Relaxed point defects in CuAg (P4/nmm)

Each is one defect in a periodic cell, named by the atoms that it adds and removes. Nearby atoms may have rearranged, and its site needn't be the most stable one. Unless it was free, the lattice is the bulk crystal's, which may come from another functional.

One interstitial H atom (Ag30Cu30H), relaxed in r2SCAN with the lattice free:
61
Lattice="0 0 -21.4065 5.6847 -2.8552 21.4065 -2.8393 -5.7043 21.4065" pbc="T T T"
Ag 0.701 -2.151 -9.632
Ag 3.543 -2.152 -5.38
Ag 0.702 -2.15 -5.38
Cu -0.718 -3.575 -3.584
Cu 3.544 -2.155 -2.179
Cu 0.701 -2.147 -2.179
Cu 2.112 -3.569 -0.763
Cu -0.716 -3.569 -0.744
Cu -2.116 -5.024 0.668
Cu 3.548 -2.17 0.671
Cu 0.697 -2.131 0.671
Cu -0.687 -3.552 2.116
Cu 2.077 -3.548 2.108
Cu -2.119 -5.142 3.583
Cu 0.703 -5.003 3.566
Cu 3.533 -2.195 3.576
Cu 0.712 -2.107 3.576
Ag -0.719 -3.571 5.385
Ag 2.102 -3.575 5.403
Ag 4.965 -3.579 5.42
Ag -2.136 -5.001 7.517
Ag 0.703 -5.003 7.528
Ag 3.542 -5.006 7.517
Ag 0.702 -2.152 7.53
Ag 3.543 -2.15 7.53
Ag 4.965 -3.579 9.646
Ag -0.718 -6.427 9.653
Ag -0.72 -3.576 9.651
Ag 2.124 -3.579 9.653
Ag -2.14 -5.002 11.777
Ag 0.703 -5.003 11.777
Ag 3.546 -5.004 11.777
Ag 3.544 -2.151 11.774
Ag -0.717 -6.431 13.899
Ag 2.124 -6.43 13.901
Ag -0.718 -3.577 13.901
Ag 2.123 -3.576 13.899
Ag 4.965 -3.579 13.902
Ag -2.139 -5.003 16.027
Ag 0.703 -5.003 16.024
Ag 3.545 -5.004 16.027
Cu -0.714 -6.424 17.822
Cu 2.124 -6.431 17.823
Cu 2.12 -3.582 17.822
Cu 4.965 -3.579 17.824
Cu -2.134 -4.997 19.236
Cu 0.703 -5.003 19.236
Cu 3.539 -5.009 19.236
Cu -0.706 -6.437 20.643
Cu 4.965 -3.579 20.641
Cu 2.122 -6.438 20.662
Cu 0.703 -5.003 22.093
Cu 3.521 -4.983 22.074
Cu -0.671 -6.458 23.515
Cu 2.093 -6.455 23.523
Cu 4.965 -3.579 23.494
H 3.545 -6.431 24.417
Cu 3.524 -4.865 24.99
Ag -0.696 -6.431 26.81
Ag 2.125 -6.435 26.791
Ag 2.126 -6.43 31.057

One interstitial C atom (Ag54CCu54), relaxed in r2SCAN with the lattice free:
109
Lattice="0 -8.7971 0 8.8225 8.7971 0 17.645 17.5942 20.1792" pbc="T T T"
Cu 3.783 -5.007 0.62
Cu 0.735 -2.207 0.635
Cu 3.534 -2.207 0.575
Cu 3.783 0.592 0.62
Cu 6.511 0.592 0.62
Cu 6.511 3.79 0.62
Cu 6.76 6.59 0.575
Cu 0.735 -7.953 0.689
Cu 0.735 -5.258 0.689
Cu 5.147 -3.483 1.941
Cu 5.147 -0.932 1.941
Cu 2.195 -3.666 1.997
Cu 2.195 -0.749 1.997
Cu 2.607 2.191 2.03
Cu 5.147 2.191 2.001
Cu 7.686 2.191 2.03
Cu 8.099 5.131 1.997
Cu 8.099 8.048 1.997
C 9.558 2.191 2.122
Cu 3.806 -4.969 3.349
Cu 3.806 0.554 3.349
Cu 6.487 0.554 3.349
Cu 6.487 3.829 3.349
Cu 3.634 -2.207 3.388
Cu 9.558 3.673 3.36
Cu 6.66 6.59 3.388
Cu 9.558 6.59 3.358
Cu 9.558 9.506 3.36
Ag 5.147 2.191 5.021
Ag 8.013 2.191 5.006
Ag 11.103 10.988 5.006
Ag 8.097 5.115 5.07
Ag 11.019 5.115 5.07
Ag 8.097 8.064 5.07
Ag 11.019 8.064 5.07
Ag 5.147 -3.624 5.152
Ag 5.147 -0.79 5.152
Ag 6.617 0.733 7.082
Ag 9.558 0.748 7.052
Ag 6.617 3.649 7.082
Ag 9.558 3.635 7.052
Ag 6.647 6.59 7.121
Ag 9.558 6.59 7.097
Ag 12.468 6.59 7.121
Ag 12.498 9.53 7.082
Ag 12.498 12.446 7.082
Ag 8.087 2.191 9.092
Ag 8.098 5.108 9.095
Ag 11.018 5.108 9.095
Ag 8.098 8.072 9.095
Ag 11.018 8.072 9.095
Ag 13.969 8.058 9.091
Ag 11.029 10.988 9.092
Ag 13.969 10.988 9.097
Ag 13.969 13.919 9.091
Ag 12.492 6.59 11.092
Ag 12.502 9.522 11.102
Ag 15.436 9.522 11.102
Ag 18.38 9.532 11.108
Ag 18.38 12.445 11.108
Ag 12.502 12.455 11.102
Ag 15.436 12.455 11.102
Ag 15.446 15.387 11.092
Ag 18.38 15.387 11.099
Ag 13.969 5.14 13.111
Ag 13.969 8.04 13.111
Ag 13.969 10.988 13.111
Ag 16.891 10.988 13.109
Ag 16.915 13.917 13.108
Ag 19.846 13.917 13.108
Ag 16.915 16.857 13.108
Ag 19.846 16.857 13.108
Ag 19.87 19.785 13.109
Ag 15.418 9.5 15.128
Ag 18.38 9.566 15.111
Ag 18.38 12.411 15.111
Ag 15.418 12.476 15.128
Ag 15.49 15.387 15.134
Ag 18.38 15.387 15.138
Ag 21.271 15.387 15.134
Ag 21.342 18.297 15.128
Ag 21.342 21.273 15.128
Cu 16.977 8.14 16.821
Cu 16.799 10.988 16.83
Cu 16.977 13.836 16.821
Cu 19.784 13.836 16.821
Cu 22.792 14.034 16.824
Cu 22.792 16.739 16.824
Cu 19.784 16.937 16.821
Cu 19.962 19.785 16.83
Cu 22.792 19.785 16.823
Cu 18.38 15.387 18.124
Cu 21.153 15.387 18.117
Cu 21.388 18.248 18.147
Cu 24.196 18.248 18.147
Cu 21.388 21.323 18.147
Cu 24.196 21.323 18.147
Cu 24.431 24.184 18.117
Cu 18.38 9.679 18.172
Cu 18.38 12.297 18.172
Cu 22.792 14.089 19.426
Cu 22.792 16.685 19.426
Cu 19.76 13.837 19.477
Cu 19.76 16.937 19.477
Cu 20.03 19.785 19.506
Cu 22.792 19.785 19.493
Cu 25.554 19.785 19.506
Cu 25.824 22.634 19.477
Cu 25.824 25.734 19.477

One interstitial O atom (Ag54Cu54O), relaxed in r2SCAN with the lattice free:
109
Lattice="0 -8.7594 0 8.7833 8.7594 0 17.5667 17.5187 20.381" pbc="T T T"
Cu 3.854 -2.193 0.527
Cu 6.393 -2.193 0.527
Cu 0.732 -2.193 0.623
Cu 3.624 0.816 0.632
Cu 6.623 0.816 0.632
Cu 3.624 3.559 0.632
Cu 6.623 3.559 0.632
Cu 0.732 -4.918 0.654
Cu 0.732 0.533 0.654
Cu 2.38 -3.526 1.924
Cu 2.38 -0.859 1.924
Cu 7.868 -0.859 1.924
Cu 7.868 5.234 1.924
Cu 2.143 -6.572 1.995
Cu 5.124 -0.653 1.957
Cu 8.104 2.187 1.995
Cu 5.124 5.027 1.957
Cu 5.124 2.187 2.051
Cu 9.515 4.094 3.252
Cu 9.515 6.567 3.289
Cu 9.515 9.04 3.252
Cu 3.655 -5.088 3.364
Cu 3.794 -2.193 3.397
Cu 6.454 -2.193 3.397
Cu 3.655 0.703 3.364
Cu 6.592 0.703 3.364
O 9.515 2.187 3.424
Cu 6.592 3.671 3.364
Ag 8.019 -0.759 5.127
Ag 5.124 2.187 5.075
Ag 8.019 5.133 5.127
Ag 11.012 5.133 5.127
Ag 11.012 8 5.127
Ag 5.124 -0.706 5.152
Ag 7.955 2.187 5.217
Ag 5.124 5.08 5.152
Ag 11.076 10.947 5.217
Ag 6.576 -2.193 7.183
Ag 6.58 0.72 7.188
Ag 6.58 3.655 7.188
Ag 9.515 3.668 7.155
Ag 9.515 6.567 7.164
Ag 12.455 6.567 7.183
Ag 9.515 9.466 7.155
Ag 12.451 9.479 7.188
Ag 12.451 12.414 7.188
Ag 8.061 2.187 9.194
Ag 10.97 2.187 9.194
Ag 8.051 5.109 9.199
Ag 10.98 5.109 9.199
Ag 8.051 8.025 9.199
Ag 10.98 8.025 9.199
Ag 13.907 8.035 9.207
Ag 13.907 10.947 9.207
Ag 13.907 13.858 9.207
Ag 12.452 6.567 11.221
Ag 15.363 6.567 11.221
Ag 12.438 9.49 11.225
Ag 15.376 9.49 11.225
Ag 12.438 12.403 11.225
Ag 15.376 12.403 11.225
Ag 18.299 12.414 11.224
Ag 18.299 15.326 11.224
Ag 18.299 18.239 11.224
Ag 13.907 10.947 13.243
Ag 16.848 10.947 13.243
Ag 19.749 10.947 13.243
Ag 16.827 13.876 13.242
Ag 19.77 13.876 13.242
Ag 16.827 16.776 13.242
Ag 19.77 16.776 13.242
Ag 13.907 8.04 13.251
Ag 13.907 13.853 13.251
Ag 15.334 6.567 15.293
Ag 15.396 9.505 15.275
Ag 15.396 12.388 15.275
Ag 21.201 12.388 15.275
Ag 18.299 12.452 15.257
Ag 18.299 15.326 15.269
Ag 21.264 15.326 15.293
Ag 18.299 18.201 15.257
Ag 21.201 18.264 15.275
Cu 16.97 10.947 16.97
Cu 19.627 10.947 16.97
Cu 16.797 13.914 16.99
Cu 19.801 13.914 16.99
Cu 16.797 16.739 16.99
Cu 19.801 16.739 16.99
Cu 22.69 16.925 16.994
Cu 22.69 19.706 16.984
Cu 22.69 22.487 16.994
Cu 21.122 12.318 18.306
Cu 18.299 12.528 18.347
Cu 18.299 15.326 18.338
Cu 21.363 15.326 18.297
Cu 24.018 15.326 18.297
Cu 18.299 18.124 18.347
Cu 21.122 18.334 18.306
Cu 24.259 18.334 18.306
Cu 24.259 21.078 18.306
Cu 22.69 16.977 19.61
Cu 22.69 19.706 19.623
Cu 22.69 22.435 19.61
Cu 19.611 10.947 19.716
Cu 19.853 13.928 19.662
Cu 19.853 16.724 19.663
Cu 25.528 16.724 19.663
Cu 25.77 19.706 19.716
Cu 25.528 22.687 19.663

One interstitial F atom (Ag54Cu54F), relaxed in r2SCAN with the lattice free:
109
Lattice="8.7817 0.0508 0.0003 8.8326 8.9542 0.0011 17.6658 17.9104 20.152" pbc="T T T"
Cu 3.67 0.771 0.642
Cu 9.356 3.578 0.643
Cu 6.621 3.747 0.634
Cu 3.854 3.906 0.632
Cu 12.295 6.567 0.631
Cu 9.562 6.741 0.641
Cu 15.588 6.953 0.634
Cu 15.251 9.551 0.643
Cu 9.694 0.977 0.655
Cu 5.319 5.391 1.935
Cu 13.781 8.066 1.948
Cu 7.896 2.101 1.974
Cu 5.146 2.263 1.957
Cu 2.376 2.407 1.971
Cu 10.842 5.082 1.952
Cu 8.086 5.248 1.952
Cu 11.032 8.23 1.971
Cu 8.266 8.375 1.972
Cu 9.398 3.633 3.264
Cu 6.604 3.772 3.26
Cu 3.829 3.883 3.255
Cu 12.357 6.593 3.25
Cu 9.558 6.726 3.267
Cu 15.527 6.896 3.254
Cu 15.276 9.583 3.257
Cu 12.516 9.717 3.27
Cu 9.709 9.842 3.29
Ag 11.062 8.188 4.93
Ag 16.809 11.2 4.943
Ag 11.135 11.287 4.94
Ag 8.087 5.248 4.955
Ag 10.96 5.215 4.972
Ag 13.987 5.33 4.969
Ag 8.122 8.234 4.952
Ag 13.915 8.197 4.983
Ag 13.976 11.206 4.958
Ag 9.623 9.746 6.723
Ag 6.633 6.716 6.982
Ag 12.491 6.715 6.977
Ag 9.56 6.756 7
Ag 12.506 9.719 7.01
Ag 15.442 9.727 7.021
Ag 12.556 12.723 6.977
Ag 15.429 12.731 6.968
Ag 18.356 12.712 7.001
F 9.582 9.715 9.047
Ag 13.959 8.252 9.059
Ag 13.976 11.201 9.057
Ag 16.729 11.428 9.061
Ag 20.003 11.449 9.052
Ag 14.001 14.188 9.056
Ag 16.934 14.205 9.057
Ag 19.827 14.212 9.056
Ag 16.785 16.987 9.07
Ag 20.033 16.989 9.061
Ag 12.546 12.719 11.137
Ag 15.423 12.736 11.144
Ag 18.366 12.714 11.112
Ag 15.452 15.658 11.141
Ag 18.396 15.7 11.116
Ag 21.336 15.674 11.142
Ag 21.326 18.675 11.1
Ag 24.272 18.691 11.103
Ag 18.422 18.672 11.381
Ag 16.924 14.201 13.147
Ag 19.823 14.2 13.144
Ag 22.775 17.195 13.134
Ag 22.805 20.16 13.143
Ag 14.007 14.197 13.154
Ag 16.918 17.144 13.153
Ag 19.899 17.14 13.165
Ag 19.934 20.207 13.157
Ag 25.675 20.208 13.159
Ag 18.453 18.708 15.125
Ag 21.271 15.648 15.167
Ag 18.39 15.69 15.171
Ag 24.286 15.773 15.164
Ag 24.21 18.637 15.151
Ag 21.336 18.675 15.166
Ag 27.152 21.625 15.153
Ag 21.403 21.697 15.166
Ag 24.274 21.669 15.181
Cu 19.86 17.195 16.838
Cu 25.855 17.362 16.845
Cu 25.601 20.035 16.844
Cu 22.81 20.165 16.85
Cu 28.785 20.335 16.846
Cu 22.648 17.059 16.861
Cu 28.532 23.019 16.861
Cu 25.755 23.157 16.854
Cu 31.738 23.327 16.865
Cu 24.097 18.52 18.155
Cu 21.334 18.682 18.154
Cu 18.567 18.825 18.156
Cu 27.031 21.499 18.157
Cu 24.287 21.655 18.154
Cu 21.509 21.803 18.156
Cu 29.97 24.492 18.156
Cu 27.228 24.654 18.154
Cu 33.246 24.854 18.157
Cu 17.113 17.349 19.478
Cu 25.558 19.993 19.479
Cu 22.811 20.167 19.475
Cu 28.825 20.376 19.479
Cu 28.491 22.98 19.475
Cu 25.755 23.158 19.475
Cu 22.997 23.315 19.47
Cu 31.439 25.971 19.475
Cu 28.695 26.15 19.478

One interstitial N atom (Ag54Cu54N), relaxed in r2SCAN with the lattice free:
109
Lattice="8.7969 0 0 8.7969 8.8054 0 17.5938 17.6107 20.2162" pbc="T T T"
Cu 3.773 0.588 0.618
Cu 6.491 0.588 0.618
Cu 6.491 3.798 0.618
Cu 12.57 3.798 0.618
Cu 6.74 6.596 0.569
Cu 9.53 6.596 0.638
Cu 12.321 6.596 0.569
Cu 9.53 0.841 0.683
Cu 9.53 3.545 0.683
Cu 13.929 5.322 1.942
Cu 13.929 7.87 1.942
Cu 2.612 2.193 2.029
Cu 5.132 2.193 2.007
Cu 7.652 2.193 2.029
Cu 8.072 5.141 1.997
Cu 10.988 5.141 1.997
Cu 8.072 8.051 1.997
Cu 10.988 8.051 1.997
N 9.53 2.193 2.141
Cu 9.53 3.693 3.378
Cu 6.472 3.837 3.357
Cu 12.589 3.837 3.357
Cu 6.636 6.596 3.399
Cu 9.53 6.596 3.36
Cu 12.424 6.596 3.399
Cu 12.589 9.355 3.357
Cu 15.269 9.355 3.357
Cu 9.53 9.499 3.378
Ag 11.072 10.999 5.02
Ag 13.929 10.999 5.029
Ag 16.785 10.999 5.02
Ag 8.074 5.12 5.081
Ag 10.986 5.12 5.081
Ag 8.074 8.072 5.081
Ag 10.986 8.072 5.081
Ag 13.929 5.177 5.166
Ag 13.929 8.015 5.166
Ag 6.634 6.596 7.133
Ag 9.53 6.596 7.113
Ag 12.427 6.596 7.133
Ag 12.462 9.538 7.099
Ag 15.396 9.538 7.099
Ag 18.327 9.556 7.066
Ag 18.327 12.441 7.066
Ag 12.462 12.459 7.099
Ag 15.396 12.459 7.099
Ag 8.074 8.08 9.113
Ag 10.986 8.08 9.113
Ag 13.929 8.062 9.109
Ag 10.997 10.999 9.112
Ag 13.929 10.999 9.115
Ag 16.86 10.999 9.112
Ag 13.929 13.935 9.109
Ag 16.871 13.917 9.113
Ag 19.783 13.917 9.113
Ag 12.467 12.468 11.123
Ag 15.391 12.468 11.123
Ag 18.327 12.455 11.13
Ag 15.406 15.401 11.113
Ag 18.327 15.401 11.119
Ag 21.249 15.401 11.113
Ag 21.263 18.335 11.123
Ag 24.188 18.335 11.123
Ag 27.124 18.348 11.13
Ag 16.866 13.93 13.133
Ag 19.788 13.93 13.133
Ag 22.726 13.952 13.136
Ag 16.866 16.872 13.133
Ag 19.788 16.872 13.133
Ag 22.726 16.851 13.136
Ag 19.813 19.804 13.131
Ag 22.726 19.804 13.134
Ag 25.638 19.804 13.131
Ag 27.124 18.383 15.135
Ag 27.124 21.225 15.135
Ag 15.448 15.401 15.164
Ag 18.327 15.401 15.166
Ag 21.206 15.401 15.164
Ag 21.281 18.314 15.155
Ag 24.17 18.314 15.155
Ag 21.281 21.294 15.155
Ag 24.17 21.294 15.155
Cu 22.726 16.75 16.854
Cu 19.723 16.96 16.85
Cu 25.728 16.96 16.85
Cu 19.908 19.804 16.86
Cu 22.726 19.804 16.852
Cu 25.543 19.804 16.86
Cu 25.728 22.648 16.85
Cu 28.52 22.648 16.85
Cu 31.522 22.858 16.854
Cu 24.372 24.207 18.148
Cu 29.876 24.207 18.148
Cu 21.328 18.262 18.178
Cu 24.123 18.262 18.178
Cu 27.124 18.5 18.208
Cu 27.124 21.108 18.208
Cu 21.328 21.346 18.178
Cu 24.123 21.346 18.178
Cu 27.124 24.207 18.152
Cu 19.98 19.804 19.54
Cu 22.726 19.804 19.525
Cu 25.471 19.804 19.54
Cu 25.753 22.654 19.512
Cu 28.495 22.654 19.512
Cu 31.522 22.912 19.456
Cu 31.522 25.501 19.456
Cu 25.753 25.759 19.512
Cu 28.495 25.759 19.512

One interstitial He atom (Ag54Cu54He), relaxed in r2SCAN with the lattice free:
109
Lattice="8.7845 0.0402 0.0039 8.8248 8.8984 0.0071 17.6588 17.8045 20.2106" pbc="T T T"
Cu 6.436 0.62 0.675
Cu 3.667 0.778 0.671
Cu 9.679 0.954 0.66
Cu 9.375 3.579 0.67
Cu 6.619 3.733 0.685
Cu 12.611 3.917 0.687
Cu 12.31 6.543 0.692
Cu 9.555 6.707 0.677
Cu 15.566 6.889 0.693
Cu 7.923 2.105 1.998
Cu 5.139 2.252 2.007
Cu 11.131 2.422 2.001
Cu 10.843 5.073 2.009
Cu 8.089 5.218 2.01
Cu 14.084 5.39 2.017
Cu 13.793 8.046 2.012
Cu 11.021 8.194 2.003
Cu 17.03 8.366 2.003
Cu 9.409 3.611 3.321
Cu 6.619 3.725 3.32
Cu 12.574 3.88 3.316
Cu 12.342 6.585 3.314
Cu 9.552 6.711 3.324
Cu 15.534 6.861 3.315
Cu 15.302 9.552 3.32
Cu 12.488 9.671 3.328
Cu 18.466 9.816 3.324
Ag 8.08 5.219 5.004
Ag 10.955 5.182 5.019
Ag 13.979 5.288 5.01
Ag 11.019 8.185 5.016
Ag 13.902 8.151 5.019
Ag 16.919 8.254 5.034
Ag 13.961 11.145 5.009
Ag 16.846 11.111 5.036
Ag 19.857 11.216 5.033
Ag 9.548 6.697 7.034
Ag 12.465 6.694 7.027
Ag 15.413 6.734 7.034
Ag 12.489 9.664 7.034
Ag 15.4 9.664 7.043
Ag 15.426 12.634 7.027
Ag 18.343 12.63 7.041
Ag 21.306 12.672 7.031
Ag 18.361 9.702 7.052
Ag 11.046 8.153 9.031
Ag 16.856 8.188 9.039
Ag 16.855 11.18 9.035
Ag 19.849 11.208 9.038
Ag 22.758 14.141 9.03
Ag 13.936 8.205 9.058
Ag 13.954 11.135 9.056
Ag 16.917 14.109 9.054
Ag 19.812 14.114 9.056
Ag 18.353 9.696 10.89
Ag 15.407 12.654 11.04
Ag 21.314 15.578 11.049
Ag 24.204 15.594 11.029
Ag 18.359 12.606 11.097
Ag 21.306 12.68 11.065
Ag 18.382 15.614 11.083
Ag 21.279 18.57 11.106
Ag 24.261 18.581 11.097
Ag 16.927 14.114 13.131
Ag 19.807 14.123 13.134
Ag 22.781 14.156 13.124
Ag 16.755 16.884 13.067
Ag 19.996 16.932 13.118
Ag 22.763 17.103 13.121
Ag 22.785 20.038 13.135
Ag 25.559 20.232 13.122
He 27.093 18.537 13.242
Ag 28.781 20.224 13.16
Ag 24.254 18.541 15.149
Ag 21.286 15.554 15.199
Ag 18.38 15.658 15.181
Ag 24.262 15.663 15.202
Ag 21.328 18.566 15.192
Ag 27.149 21.509 15.196
Ag 24.255 21.562 15.232
Ag 30.188 21.626 15.209
Ag 27.291 18.706 15.48
Cu 19.912 17.033 16.932
Cu 22.664 16.976 16.915
Cu 25.776 17.207 16.927
Cu 22.807 20.048 16.913
Cu 25.53 19.951 16.948
Cu 28.541 22.925 16.92
Cu 25.749 23.047 16.912
Cu 31.714 23.181 16.925
Cu 28.835 20.262 16.954
Cu 21.338 18.572 18.238
Cu 18.552 18.705 18.226
Cu 27.036 21.402 18.222
Cu 24.262 21.569 18.246
Cu 27.209 24.512 18.242
Cu 24.083 18.421 18.253
Cu 30.291 21.735 18.255
Cu 30.008 24.347 18.265
Cu 33.193 24.665 18.264
Cu 25.861 17.275 19.56
Cu 25.56 19.906 19.554
Cu 22.802 20.066 19.571
Cu 28.809 20.249 19.556
Cu 28.501 22.868 19.57
Cu 25.746 23.026 19.576
Cu 31.752 23.206 19.6
Cu 31.442 25.833 19.592
Cu 28.69 25.986 19.566

One interstitial B atom (Ag54BCu54), relaxed in r2SCAN with the lattice free:
109
Lattice="0 -8.7605 0 8.7781 8.7605 0 17.5562 17.5211 20.3711" pbc="T T T"
Cu 3.746 -2.193 0.539
Cu 6.496 -2.193 0.539
Cu 3.709 -5.012 0.644
Cu 3.709 0.626 0.644
Cu 6.532 0.626 0.644
Cu 6.532 3.749 0.644
Cu 0.732 -4.743 0.667
Cu 0.732 -2.193 0.667
Cu 0.732 0.357 0.667
B 9.51 2.187 1.418
Cu 5.121 -3.551 2.01
Cu 5.121 -0.834 2.01
Cu 5.121 2.187 2.03
Cu 2.339 -3.533 2.066
Cu 2.339 -0.852 2.066
Cu 7.903 -0.852 2.066
Cu 2.561 2.187 2.134
Cu 7.68 2.187 2.134
Cu 7.903 5.227 2.066
Cu 9.51 0.773 3.158
Cu 9.51 3.602 3.158
Cu 3.796 0.604 3.448
Cu 6.446 0.604 3.448
Cu 3.796 3.771 3.448
Cu 6.446 3.771 3.448
Cu 9.51 6.568 3.351
Cu 3.759 -2.193 3.535
Cu 6.483 -2.193 3.535
Ag 8.046 2.187 5.007
Ag 10.974 10.948 5.007
Ag 8.083 5.083 5.067
Ag 10.936 5.083 5.067
Ag 8.083 8.053 5.067
Ag 10.936 8.053 5.067
Ag 5.121 2.187 5.151
Ag 5.121 -3.645 5.287
Ag 5.121 -0.74 5.287
Ag 9.51 0.743 7.117
Ag 9.51 3.632 7.117
Ag 9.51 6.568 7.128
Ag 6.624 0.748 7.156
Ag 6.624 3.627 7.156
Ag 12.396 3.627 7.156
Ag 6.641 6.568 7.174
Ag 12.378 6.568 7.174
Ag 12.396 9.508 7.156
Ag 13.899 8.03 9.147
Ag 13.899 13.866 9.147
Ag 8.06 2.188 9.189
Ag 10.96 2.188 9.189
Ag 8.061 5.102 9.176
Ag 10.958 5.102 9.176
Ag 8.061 8.034 9.176
Ag 10.958 8.034 9.176
Ag 13.899 10.948 9.169
Ag 12.44 3.658 11.189
Ag 12.442 6.568 11.184
Ag 15.355 6.568 11.184
Ag 12.44 9.478 11.189
Ag 15.358 9.478 11.189
Ag 15.358 12.418 11.189
Ag 18.288 12.423 11.212
Ag 18.288 15.328 11.204
Ag 18.288 18.234 11.212
Ag 13.899 5.121 13.237
Ag 13.899 8.014 13.237
Ag 13.899 10.948 13.195
Ag 16.819 10.948 13.187
Ag 16.809 13.891 13.231
Ag 19.767 13.891 13.231
Ag 16.809 16.766 13.231
Ag 19.767 16.766 13.231
Ag 19.757 19.709 13.187
Ag 15.371 9.514 15.228
Ag 15.371 12.382 15.228
Ag 18.288 12.418 15.188
Ag 18.288 18.239 15.188
Ag 21.204 18.274 15.228
Ag 21.204 21.143 15.228
Ag 15.338 6.568 15.339
Ag 18.288 15.328 15.303
Ag 21.237 15.328 15.339
Cu 16.918 10.948 16.933
Cu 19.658 10.948 16.933
Cu 16.828 8.116 16.971
Cu 16.828 13.781 16.971
Cu 19.748 13.781 16.971
Cu 19.748 16.876 16.971
Cu 22.677 16.998 16.997
Cu 22.677 19.709 16.992
Cu 22.677 22.419 16.997
Cu 18.288 15.328 18.213
Cu 21.286 15.328 18.157
Cu 24.068 15.328 18.157
Cu 18.288 9.509 18.404
Cu 18.288 12.387 18.404
Cu 21.104 18.381 18.38
Cu 24.25 18.381 18.38
Cu 21.104 21.036 18.38
Cu 24.25 21.036 18.38
Cu 22.677 16.833 19.529
Cu 22.677 22.585 19.529
Cu 19.808 13.966 19.586
Cu 19.808 16.691 19.586
Cu 25.546 22.727 19.586
Cu 25.546 25.451 19.586
Cu 22.677 19.709 19.729
Cu 19.628 10.948 19.956
Cu 25.726 19.709 19.956

One interstitial P atom (Ag54Cu54P), relaxed in r2SCAN with the lattice free:
109
Lattice="8.8465 -0.0795 0.0431 8.767 8.7669 0.0004 17.6373 17.4297 20.1895" pbc="T T T"
Cu 9.286 0.945 0.502
Cu 3.772 0.623 0.594
Cu 6.677 0.586 0.607
Cu 3.686 3.612 0.624
Cu 9.645 3.554 0.607
Cu 6.225 4.006 0.554
Cu 6.619 6.545 0.624
Cu 9.608 6.459 0.595
Cu 12.218 6.78 0.631
Cu 7.636 2.595 1.735
Cu 10.733 8.264 1.814
Cu 2.28 2.077 1.959
Cu 5.151 2.108 1.953
Cu 11.071 5.01 1.997
Cu 8.123 5.08 1.953
Cu 13.657 5.34 2.02
Cu 13.987 7.927 1.997
Cu 8.154 7.951 1.959
P 17.753 10.012 2.746
Cu 6.322 3.908 3.243
Cu 9.57 3.516 3.269
Cu 3.71 3.603 3.279
Cu 6.628 6.52 3.279
Cu 12.173 6.824 3.297
Cu 15.482 9.428 3.269
Cu 9.619 6.471 3.355
Cu 12.526 9.379 3.355
Cu 10.1 8.898 4.003
Ag 11.019 4.929 5.038
Ag 8.065 4.973 4.992
Ag 14.069 7.979 5.038
Ag 14.024 10.932 4.993
Ag 13.861 5.136 5.085
Ag 8.043 7.863 5.12
Ag 16.925 10.84 5.136
Ag 11.134 10.955 5.121
Ag 11.347 7.651 5.597
Ag 6.649 6.46 7.126
Ag 9.609 9.389 7.05
Ag 15.498 9.376 7.117
Ag 12.538 12.349 7.126
Ag 15.43 12.335 7.081
Ag 18.388 12.267 7.118
Ag 9.53 6.362 7.168
Ag 12.635 9.467 7.168
Ag 12.695 6.303 7.387
Ag 11.078 7.919 9.094
Ag 8.138 7.95 9.104
Ag 16.953 10.811 9.131
Ag 11.048 10.859 9.104
Ag 14.074 7.931 9.184
Ag 14.041 10.86 9.166
Ag 14.029 13.735 9.224
Ag 16.905 13.724 9.166
Ag 19.834 13.691 9.184
Ag 12.499 12.307 11.143
Ag 18.383 15.228 11.131
Ag 21.322 15.209 11.131
Ag 15.458 15.266 11.143
Ag 21.304 18.148 11.131
Ag 18.356 18.176 11.113
Ag 18.406 12.248 11.168
Ag 15.476 12.289 11.192
Ag 24.284 18.126 11.169
Ag 19.868 13.738 13.149
Ag 16.94 13.767 13.143
Ag 16.912 16.716 13.139
Ag 19.82 16.712 13.131
Ag 22.794 16.663 13.149
Ag 19.815 19.62 13.139
Ag 22.764 19.591 13.144
Ag 22.793 13.738 13.157
Ag 25.703 19.595 13.179
Ag 15.456 15.232 15.129
Ag 21.255 15.277 15.137
Ag 21.3 21.075 15.129
Ag 24.151 21.147 15.131
Ag 18.403 15.206 15.161
Ag 21.325 18.128 15.161
Ag 24.268 18.1 15.176
Ag 27.128 18.17 15.193
Ag 27.198 21.031 15.176
Cu 16.953 16.638 16.836
Cu 19.653 16.878 16.849
Cu 19.893 19.579 16.836
Cu 22.837 19.558 16.847
Cu 25.74 22.461 16.847
Cu 22.863 16.578 16.85
Cu 25.512 19.786 16.864
Cu 28.72 22.435 16.85
Cu 31.384 22.681 16.857
Cu 21.403 18.064 18.139
Cu 21.37 21.039 18.142
Cu 23.965 21.333 18.135
Cu 24.259 23.928 18.142
Cu 27.234 23.895 18.139
Cu 29.864 24.2 18.139
Cu 24.325 18.04 18.174
Cu 26.969 18.329 18.17
Cu 27.258 20.973 18.174
Cu 19.611 16.92 19.45
Cu 19.932 19.55 19.45
Cu 25.42 19.878 19.431
Cu 22.844 19.554 19.489
Cu 28.735 22.439 19.481
Cu 25.744 22.454 19.49
Cu 31.3 22.765 19.486
Cu 31.626 25.33 19.481
Cu 25.748 25.366 19.45
